Relaxed structures: amorphous Zr38Te62 oxide

A learned potential made each cell by melting and quenching, and DFT then relaxed it at 0 K.

A cell of the glass, with its volume free (O68Te21Zr13), relaxed in r2SCAN+rVV10:
102
Lattice="11.7918 0 0 0 11.7918 0 0 0 11.7918" pbc="T T T"
Te 6.944 9.218 0.025
O 3.433 11.192 0.003
O 4.894 7.092 0.086
Te 10.24 5.037 0.289
Zr 2.864 1.328 0.525
O 0.98 0.188 0.584
O 11.503 9.133 0.596
O 8.675 9.67 0.628
O 9.472 1.411 1.015
Zr 2.144 4.726 0.964
O 0.2 5.279 0.953
Te 6.165 1.036 1.175
O 3.593 3.232 1.174
O 6.13 9.004 1.686
O 11.66 2.602 1.836
O 9.4 4.282 1.793
O 2.819 6.408 1.767
Te 4.261 7.779 1.755
O 1.861 9.679 1.869
O 4.528 0.728 2.05
O 6.016 2.805 2.112
Te 0.401 8.517 2.255
O 2.349 1.32 2.622
O 5.359 6.574 2.649
Te 10.042 2.106 2.659
Zr 3.968 2.62 3.065
O 10.854 0.477 3.196
O 2.287 4.033 3.178
Zr 0.985 11.666 3.175
O 11.577 9.806 3.418
Te 9.272 5.988 3.874
O 7.439 5.608 4.123
O 0.172 5.75 4.078
Te 6.718 3.125 4.176
O 5.19 4.275 4.154
O 5.409 1.778 4.497
Te 0.874 4.091 4.45
O 4.125 8.074 4.51
O 2.345 10.663 4.489
Zr 5.555 6.462 4.617
O 9.285 7.741 4.616
O 0.936 0.97 5.005
Te 2.419 8.706 4.97
O 9.636 4.887 5.372
O 6.68 7.917 5.516
O 2.177 4.312 5.838
Te 8.172 9.014 5.783
O 9.357 2.125 6.024
O 1.922 6.923 5.988
O 7.002 3.427 6.123
Te 2.186 0.329 6.273
O 4.737 5.797 6.422
O 2.839 9.304 6.677
Te 11.131 6.734 6.878
Zr 8.899 3.992 7.087
O 6.87 10.014 7.111
O 8.933 8.131 7.228
O 0.949 11.017 7.166
Te 5.877 0.889 7.301
Te 10.579 1.418 7.277
Te 2.422 5.709 7.314
O 1.683 1.837 7.476
Zr 5.718 4.407 7.461
O 4.917 2.486 7.584
O 7.454 5.427 7.553
O 0.556 5.478 7.718
O 11.589 8.232 7.849
Te 5.444 8.95 7.818
O 4.432 11.571 7.776
O 9.901 5.785 8.013
O 10.547 3.126 8.052
O 9.074 0.624 8.231
Zr 1.456 9.374 8.332
O 2.347 7.4 8.642
O 6.481 7.635 8.656
O 7.674 3.157 8.796
Zr 8.322 6.914 8.869
O 6.392 0.607 9.12
Te 1.733 2.514 9.314
O 5.456 4.597 9.512
O 5.292 9.674 9.539
O 2.72 10.336 9.563
O 0.23 1.452 9.664
O 8.363 10.345 9.787
Te 8.424 0.396 10.022
O 3.034 1.324 10.018
O 0.247 9.82 10.004
Zr 4.526 11.494 10.05
O 9.478 7.897 10.165
Te 3.606 6.983 10.336
Te 6.968 3.89 10.384
O 7.965 5.471 10.404
O 10.218 0.02 10.759
O 2.686 5.432 10.891
Zr 10.122 9.603 10.861
O 10.464 3.469 11.087
O 2.532 8.199 11.304
O 5.142 1.514 11.445
O 1.469 2.766 11.543
Zr 1.715 10.101 11.455
O 6.215 11.005 11.571
Zr 11.34 1.641 11.68

A cell of the glass, with its volume free (O68Te21Zr13), relaxed in r2SCAN+rVV10:
102
Lattice="11.6452 0 0 0 11.6452 0 0 0 11.6452" pbc="T T T"
O 6.006 1.143 0.066
Te 7.159 6.037 0.202
O 1.858 10.037 0.273
Te 3.611 9.378 0.353
O 6.923 10.162 0.389
Zr 3.397 6.077 0.689
O 3.977 4.072 1.004
O 9.853 8.272 1.003
Zr 0.625 3.794 1.066
Te 11.377 7.217 1.059
O 10.816 5.428 1.279
O 10.651 2.559 1.457
Te 8.867 3.085 1.509
Zr 6.169 0.042 1.782
O 3.301 8.057 1.753
Zr 7.882 8.72 1.89
O 8.058 1.44 1.977
O 4.292 1.674 2.041
O 7.571 6.533 2.016
O 4.275 10.742 1.992
O 1.864 5.304 2.227
O 1.746 2.695 2.317
O 4.411 5.976 2.603
O 5.961 8.508 2.603
O 7.695 10.673 2.687
Te 3.031 0.513 2.943
O 0.022 7.446 2.904
Zr 3.367 3.789 3.001
Te 4.609 7.62 3.53
Te 10.808 9.813 3.534
O 9.188 8.819 3.561
O 6.2 0.738 3.799
O 10.196 11.586 3.752
O 5.248 3.708 3.889
Te 6.685 4.887 3.936
Zr 8.283 0.613 4.017
O 8.914 2.714 4.145
Zr 0.919 6.057 4.137
O 3.123 2.037 4.256
O 0.038 4.035 4.27
O 3.878 11.369 4.503
O 5.912 6.512 4.638
O 2.675 4.836 4.755
O 2.143 7.409 4.861
Te 0.524 2.396 5.033
O 11.257 9.515 5.305
Te 4.873 1.148 5.432
O 8.254 10.744 5.567
O 7.263 4.404 5.657
O 11.376 6.365 5.721
Te 7.504 9.008 5.731
O 7.828 1.506 6.023
Te 8.918 3.072 6.021
O 10.637 1.994 6.12
O 8.937 7.944 6.193
O 5.671 11.362 6.436
O 1.431 3.137 6.52
Te 2.873 8.527 6.512
Te 2.612 4.804 6.657
Zr 10.959 7.98 6.682
O 3.396 1.018 6.924
O 4.206 3.882 6.864
O 3.626 6.801 7.034
O 1.199 8.418 7.295
O 7.117 9.461 7.514
Zr 7.408 11.62 7.486
Te 7.731 5.748 8.002
O 9.404 10.856 8.146
O 9.736 5.039 8.19
O 3.587 8.952 8.285
O 5.925 1.699 8.378
O 7.246 3.957 8.363
O 8.644 1.664 8.512
Te 4.032 0.601 8.628
O 5.828 6.003 8.579
Zr 5.163 3.936 8.72
O 10.444 7.687 8.657
O 0.638 5.717 8.9
O 1.936 0.353 9.195
Te 10.062 0.583 9.222
Zr 4.296 7.299 9.175
O 3.747 2.339 9.438
O 3.583 5.198 9.414
O 6.768 11.302 9.484
Te 10.456 6.071 9.595
Te 1.475 4.172 9.711
O 8.199 6.349 9.745
O 5.65 8.717 9.889
Zr 7.237 1.804 10.193
Te 7.287 9.535 10.219
O 5.791 3.366 10.6
O 11.483 3.726 10.607
O 9.038 0.404 10.762
O 3.122 7.651 10.909
Te 1.616 0.467 11.043
O 8.447 3.021 11.325
O 3.465 0.373 11.377
O 1.992 2.437 11.391
O 1.768 5.127 11.365
Zr 4.265 2.368 11.589
O 5.307 6.354 11.582
O 7.502 7.869 11.621

A cell of the glass, with its volume free (O68Te21Zr13), relaxed in r2SCAN+rVV10:
102
Lattice="11.7762 0 0 0 11.7762 0 0 0 11.7762" pbc="T T T"
O 9.036 5.259 0.107
O 7.138 8.983 0.236
Zr 10.705 10.266 0.421
O 8.823 11.047 0.43
O 4.906 7.703 0.479
O 0.55 8.719 0.458
O 9.723 8.22 0.684
O 1.688 0.852 0.994
Te 11.675 7.042 1.195
Te 9.658 3.942 1.296
O 5.903 10.679 1.412
O 1.676 6.273 1.623
O 7.419 6.961 1.585
O 11.264 4.76 1.724
Te 2.023 4.376 1.755
Zr 5.77 8.492 2.094
O 11.408 10.898 2.196
O 3.76 4.764 2.276
Te 1.237 0.04 2.649
O 2.299 10.275 2.573
O 8.732 4.518 2.84
O 3.819 7.923 2.847
Te 5.362 11.715 2.981
O 6.263 4.948 3.176
Te 6.727 3.138 3.296
O 7.834 8.807 3.5
O 7.048 0.225 3.622
Zr 7.915 6.421 3.636
O 5.057 9.971 3.629
Zr 4.36 6.042 3.746
O 6.01 7.23 3.723
O 9.94 6.921 3.798
O 5.158 2.581 4.176
Zr 3.157 9.196 4.301
Te 11.445 6.082 4.574
O 2.89 11.446 4.722
O 2.031 4.483 4.802
Te 8.199 9.978 4.916
O 7.42 3.292 5.044
O 1.237 8.748 4.982
O 10.664 4.55 5.298
O 3.462 7.228 5.274
O 4.815 5.053 5.451
O 8.082 5.845 5.563
O 1.316 1.659 5.843
O 6.592 10.31 5.849
O 9.473 1.967 6.14
Zr 5.518 3.201 6.224
O 11.416 6.97 6.246
O 8.724 8.691 6.222
O 3.947 9.692 6.256
Te 1.849 3.622 6.424
Zr 9.002 3.941 6.386
Te 2.476 0.237 6.452
Te 0.204 8.939 6.53
O 3.538 2.785 6.639
O 6.122 7.733 6.617
O 5.573 1.236 6.787
O 1.044 10.797 6.764
Zr 4.267 6.415 6.908
Zr 8.028 6.958 7.322
Te 5.446 9.402 7.304
Te 10.676 1.19 7.502
O 7.355 2.894 7.558
O 5.862 4.982 7.597
Te 7.315 0.973 7.668
O 3.003 5.134 7.743
O 10.585 3.215 7.955
O 8.754 5.187 7.96
O 1.035 8.314 8.113
O 4.313 8.008 8.32
O 9.479 7.817 8.581
O 9.269 0.919 8.753
O 0.368 1.298 8.787
Te 9.678 9.653 8.763
O 0.923 4.609 9.143
O 6.906 6.814 9.147
O 6.493 0.984 9.363
Te 4.335 1.472 9.415
Te 6.453 4.95 9.394
O 4.868 3.313 9.533
Te 10.952 4.268 9.591
O 8.05 9.868 9.714
O 2.614 2.449 9.809
Zr 2.943 4.554 9.794
O 4.798 5.677 10.083
O 2.409 11.603 10.106
O 2.498 6.641 10.201
Zr 1.009 8.015 10.16
O 10.913 9.341 10.153
Zr 4.245 7.769 10.42
O 4.93 9.945 10.411
Zr 0.952 1.31 10.661
O 2.62 9.085 10.684
O 11.331 2.975 10.92
O 4.563 0.835 11.214
O 11.671 6.486 11.163
O 11.402 11.736 11.206
Te 3.511 10.805 11.402
Te 7.169 10.784 11.35
O 2.408 4.173 11.744
Te 8.257 7.323 11.722

A cell of the glass, with its volume free (O66Te21Zr12), relaxed in r2SCAN+rVV10:
99
Lattice="11.4132 0 0 0 11.4132 0 0 0 11.4132" pbc="T T T"
O 4.35 9.578 0.07
O 10.909 11.161 0.072
Te 4.849 0.297 0.151
Te 0.8 6.624 0.16
O 10.607 2.405 0.265
O 6.72 3.275 0.343
Te 7.644 5.874 0.452
Te 0.891 3.103 0.617
O 2.498 6.083 0.575
Zr 8.676 2.784 0.735
Te 4.886 3.548 0.674
Te 1.276 11.022 0.774
O 8.136 0.843 0.929
O 3.434 0.311 1.443
O 8.841 4.798 1.497
O 1.252 1.366 1.732
Te 4.694 8.564 1.733
O 7.462 7.106 1.873
O 5.039 2.297 2.073
O 2.979 3.75 2.181
O 5.14 5.409 2.241
O 0.271 3.752 2.268
O 11.127 6.399 2.302
O 2.986 8.961 2.445
O 5.734 9.935 2.39
O 0.545 10.257 2.403
O 9.202 2.591 2.899
Te 3.365 5.514 2.89
Te 10.047 7.851 2.933
Te 10.253 0.882 3.126
Zr 3.279 1.712 3.109
Zr 10.403 4.646 3.483
O 6.856 4.358 3.742
Zr 6.745 6.46 3.726
O 9.037 10.989 3.703
O 9.204 6.467 3.949
O 5.035 7.408 3.93
Zr 1.762 9.558 3.974
O 2.468 0.033 4.164
O 11.345 8.306 4.219
O 7.728 8.556 4.157
Te 7.05 10.268 4.423
O 2.018 2.54 4.485
O 3.636 4.844 4.631
O 4.664 1.696 4.701
O 10.914 1.382 4.811
Te 7.6 3.031 4.777
O 0.341 4.906 4.889
O 9.125 4.062 5.114
O 2.8 8.436 5.316
O 5.3 9.688 5.481
O 0.604 10.455 5.593
Zr 2.021 4.245 5.727
Zr 1.389 1.017 5.798
O 7.102 6.354 5.76
Te 4.462 8.061 6.058
Te 10.394 9.612 6.132
O 7.888 10.606 6.115
Te 4.972 0.821 6.333
O 6.497 3.498 6.334
Te 8.776 6.243 6.549
O 3.235 0.345 6.828
O 1.897 2.707 6.998
O 0.159 8.376 7.137
O 2.641 5.488 7.238
O 8.833 8.048 7.194
O 10.078 10.789 7.624
O 4.694 2.204 7.702
O 8.643 3.268 7.703
O 3.935 8.748 7.844
O 1.096 0.597 7.883
O 7.05 1.198 7.916
O 6.601 9.308 8.136
Te 6.608 3.073 8.21
Zr 7.97 10.85 8.17
O 8.036 5.867 8.277
O 5.17 4.845 8.458
Zr 2.717 1.633 8.735
Te 9.921 3.98 8.892
Te 3.439 5.298 8.937
O 10.895 2.42 8.951
Te 11.197 8.2 9.011
Zr 7.704 7.747 9.138
Zr 11.185 0.408 9.395
O 2.703 3.608 9.372
Zr 5 9.356 9.398
O 8.88 9.349 9.543
O 0.568 9.766 9.532
O 1.245 7.067 9.598
O 4.122 11.33 9.742
O 9.065 0.448 9.841
O 5.972 7.716 10.106
O 8.732 3.826 10.33
O 6.803 10.73 10.262
O 1.516 1.084 10.374
O 4.289 2.106 10.892
O 8.781 6.971 10.856
O 0.08 4.959 11.113
Te 8.475 10.696 11.271
